Relaxed structures: MgZnTe2

A uniaxial stress strained MgZnTe2 along [001]. Positive strain is tensile. The atoms and the rest of the lattice relaxed, so that the only stress is the imposed one.

MgZnTe2 (P-4m2), relaxed in PBEsol+D3(BJ) (GPAW):
{"group": "P-4m2", "cell": {"a": 4.336, "c": 6.254}, "sites": [["Mg", "1a", 0, 0, 0], ["Te", "2g", 0, 0.5, 0.2666], ["Zn", "1c", 0.5, 0.5, 0.5]]}

MgZnTe2 (P-4m2), relaxed in TM (VASP):
{"group": "P-4m2", "cell": {"a": 4.391, "c": 6.309}, "sites": [["Mg", "1a", 0, 0, 0], ["Te", "2g", 0, 0.5, 0.2659], ["Zn", "1c", 0.5, 0.5, 0.5]]}

MgZnTe2 (P-4m2), -2.4% uniaxial strain along [001], relaxed in r2SCAN (VASP):
{"group": "P-4m2", "cell": {"a": 4.471, "c": 6.185}, "sites": [["Mg", "1a", 0, 0, 0], ["Te", "2g", 0, 0.5, 0.2642], ["Zn", "1c", 0.5, 0.5, 0.5]]}

MgZnTe2 (P-4m2), -2.4% uniaxial strain along [001], relaxed in PBEsol (VASP):
{"group": "P-4m2", "cell": {"a": 4.443, "c": 6.172}, "sites": [["Mg", "1a", 0, 0, 0], ["Te", "2g", 0, 0.5, 0.2663], ["Zn", "1c", 0.5, 0.5, 0.5]]}

MgZnTe2 (P-4m2), -2.4% uniaxial strain along [001], relaxed in PBEsol+D3(BJ) (GPAW):
{"group": "P-4m2", "cell": {"a": 4.379, "c": 6.104}, "sites": [["Mg", "1a", 0, 0, 0], ["Te", "2g", 0, 0.5, 0.2664], ["Zn", "1c", 0.5, 0.5, 0.5]]}

MgZnTe2 (P-4m2), -2.4% uniaxial strain along [001], relaxed in TM (VASP):
{"group": "P-4m2", "cell": {"a": 4.43, "c": 6.157}, "sites": [["Mg", "1a", 0, 0, 0], ["Te", "2g", 0, 0.5, 0.2657], ["Zn", "1c", 0.5, 0.5, 0.5]]}

MgZnTe2 (P-4m2), -2.4% uniaxial strain along [001], relaxed in LDA (SIESTA):
{"group": "P-4m2", "cell": {"a": 4.408, "c": 6.059}, "sites": [["Mg", "1a", 0, 0, 0], ["Te", "2g", 0, 0.5, 0.2678], ["Zn", "1c", 0.5, 0.5, 0.5]]}

MgZnTe2 (P-4m2), -1.2% uniaxial strain along [001], relaxed in r2SCAN (VASP):
{"group": "P-4m2", "cell": {"a": 4.451, "c": 6.261}, "sites": [["Mg", "1a", 0, 0, 0], ["Te", "2g", 0, 0.5, 0.2644], ["Zn", "1c", 0.5, 0.5, 0.5]]}

MgZnTe2 (P-4m2), -1.2% uniaxial strain along [001], relaxed in PBEsol (VASP):
{"group": "P-4m2", "cell": {"a": 4.422, "c": 6.248}, "sites": [["Mg", "1a", 0, 0, 0], ["Te", "2g", 0, 0.5, 0.2664], ["Zn", "1c", 0.5, 0.5, 0.5]]}

MgZnTe2 (P-4m2), -1.2% uniaxial strain along [001], relaxed in PBEsol+D3(BJ) (GPAW):
{"group": "P-4m2", "cell": {"a": 4.358, "c": 6.179}, "sites": [["Mg", "1a", 0, 0, 0], ["Te", "2g", 0, 0.5, 0.2665], ["Zn", "1c", 0.5, 0.5, 0.5]]}

MgZnTe2 (P-4m2), -1.2% uniaxial strain along [001], relaxed in TM (VASP):
{"group": "P-4m2", "cell": {"a": 4.412, "c": 6.233}, "sites": [["Mg", "1a", 0, 0, 0], ["Te", "2g", 0, 0.5, 0.2659], ["Zn", "1c", 0.5, 0.5, 0.5]]}

MgZnTe2 (P-4m2), -1.2% uniaxial strain along [001], relaxed in LDA (SIESTA):
{"group": "P-4m2", "cell": {"a": 4.387, "c": 6.133}, "sites": [["Mg", "1a", 0, 0, 0], ["Te", "2g", 0, 0.5, 0.2679], ["Zn", "1c", 0.5, 0.5, 0.5]]}

MgZnTe2 (P-4m2), +1.2% uniaxial strain along [001], relaxed in r2SCAN (VASP):
{"group": "P-4m2", "cell": {"a": 4.412, "c": 6.413}, "sites": [["Mg", "1a", 0, 0, 0], ["Te", "2g", 0, 0.5, 0.2646], ["Zn", "1c", 0.5, 0.5, 0.5]]}

MgZnTe2 (P-4m2), +1.2% uniaxial strain along [001], relaxed in PBEsol (VASP):
{"group": "P-4m2", "cell": {"a": 4.38, "c": 6.399}, "sites": [["Mg", "1a", 0, 0, 0], ["Te", "2g", 0, 0.5, 0.2667], ["Zn", "1c", 0.5, 0.5, 0.5]]}

MgZnTe2 (P-4m2), +1.2% uniaxial strain along [001], relaxed in PBEsol+D3(BJ) (GPAW):
{"group": "P-4m2", "cell": {"a": 4.316, "c": 6.329}, "sites": [["Mg", "1a", 0, 0, 0], ["Te", "2g", 0, 0.5, 0.2667], ["Zn", "1c", 0.5, 0.5, 0.5]]}

MgZnTe2 (P-4m2), +1.2% uniaxial strain along [001], relaxed in TM (VASP):
{"group": "P-4m2", "cell": {"a": 4.371, "c": 6.384}, "sites": [["Mg", "1a", 0, 0, 0], ["Te", "2g", 0, 0.5, 0.266], ["Zn", "1c", 0.5, 0.5, 0.5]]}

MgZnTe2 (P-4m2), +1.2% uniaxial strain along [001], relaxed in LDA (SIESTA):
{"group": "P-4m2", "cell": {"a": 4.347, "c": 6.282}, "sites": [["Mg", "1a", 0, 0, 0], ["Te", "2g", 0, 0.5, 0.2682], ["Zn", "1c", 0.5, 0.5, 0.5]]}

MgZnTe2 (P-4m2), +2.4% uniaxial strain along [001], relaxed in r2SCAN (VASP):
{"group": "P-4m2", "cell": {"a": 4.392, "c": 6.489}, "sites": [["Mg", "1a", 0, 0, 0], ["Te", "2g", 0, 0.5, 0.2647], ["Zn", "1c", 0.5, 0.5, 0.5]]}

MgZnTe2 (P-4m2), +2.4% uniaxial strain along [001], relaxed in PBEsol (VASP):
{"group": "P-4m2", "cell": {"a": 4.36, "c": 6.475}, "sites": [["Mg", "1a", 0, 0, 0], ["Te", "2g", 0, 0.5, 0.2668], ["Zn", "1c", 0.5, 0.5, 0.5]]}

MgZnTe2 (P-4m2), +2.4% uniaxial strain along [001], relaxed in PBEsol+D3(BJ) (GPAW):
{"group": "P-4m2", "cell": {"a": 4.295, "c": 6.404}, "sites": [["Mg", "1a", 0, 0, 0], ["Te", "2g", 0, 0.5, 0.2668], ["Zn", "1c", 0.5, 0.5, 0.5]]}

MgZnTe2 (P-4m2), +2.4% uniaxial strain along [001], relaxed in TM (VASP):
{"group": "P-4m2", "cell": {"a": 4.349, "c": 6.46}, "sites": [["Mg", "1a", 0, 0, 0], ["Te", "2g", 0, 0.5, 0.2661], ["Zn", "1c", 0.5, 0.5, 0.5]]}

MgZnTe2 (P-4m2), +2.4% uniaxial strain along [001], relaxed in LDA (SIESTA):
{"group": "P-4m2", "cell": {"a": 4.328, "c": 6.357}, "sites": [["Mg", "1a", 0, 0, 0], ["Te", "2g", 0, 0.5, 0.2683], ["Zn", "1c", 0.5, 0.5, 0.5]]}

MgZnTe2 (P-4m2), +2.4% uniaxial strain along [001], other dimensions held, relaxed in r2SCAN (VASP):
{"group": "P-4m2", "cell": {"a": 4.431, "c": 6.489}, "sites": [["Mg", "1a", 0, 0, 0], ["Te", "2g", 0, 0.5, 0.2648], ["Zn", "1c", 0.5, 0.5, 0.5]]}

MgZnTe2 (P-4m2), +2.4% uniaxial strain along [001], other dimensions held, relaxed in PBEsol (VASP):
{"group": "P-4m2", "cell": {"a": 4.401, "c": 6.475}, "sites": [["Mg", "1a", 0, 0, 0], ["Te", "2g", 0, 0.5, 0.2669], ["Zn", "1c", 0.5, 0.5, 0.5]]}

MgZnTe2 (P-4m2), +2.4% uniaxial strain along [001], other dimensions held, relaxed in PBEsol+D3(BJ) (GPAW):
{"group": "P-4m2", "cell": {"a": 4.336, "c": 6.404}, "sites": [["Mg", "1a", 0, 0, 0], ["Te", "2g", 0, 0.5, 0.267], ["Zn", "1c", 0.5, 0.5, 0.5]]}

MgZnTe2 (P-4m2), +2.4% uniaxial strain along [001], other dimensions held, relaxed in TM (VASP):
{"group": "P-4m2", "cell": {"a": 4.391, "c": 6.46}, "sites": [["Mg", "1a", 0, 0, 0], ["Te", "2g", 0, 0.5, 0.2662], ["Zn", "1c", 0.5, 0.5, 0.5]]}

MgZnTe2 (P-4m2), +2.4% uniaxial strain along [001], other dimensions held, relaxed in LDA (SIESTA):
{"group": "P-4m2", "cell": {"a": 4.367, "c": 6.357}, "sites": [["Mg", "1a", 0, 0, 0], ["Te", "2g", 0, 0.5, 0.2687], ["Zn", "1c", 0.5, 0.5, 0.5]]}
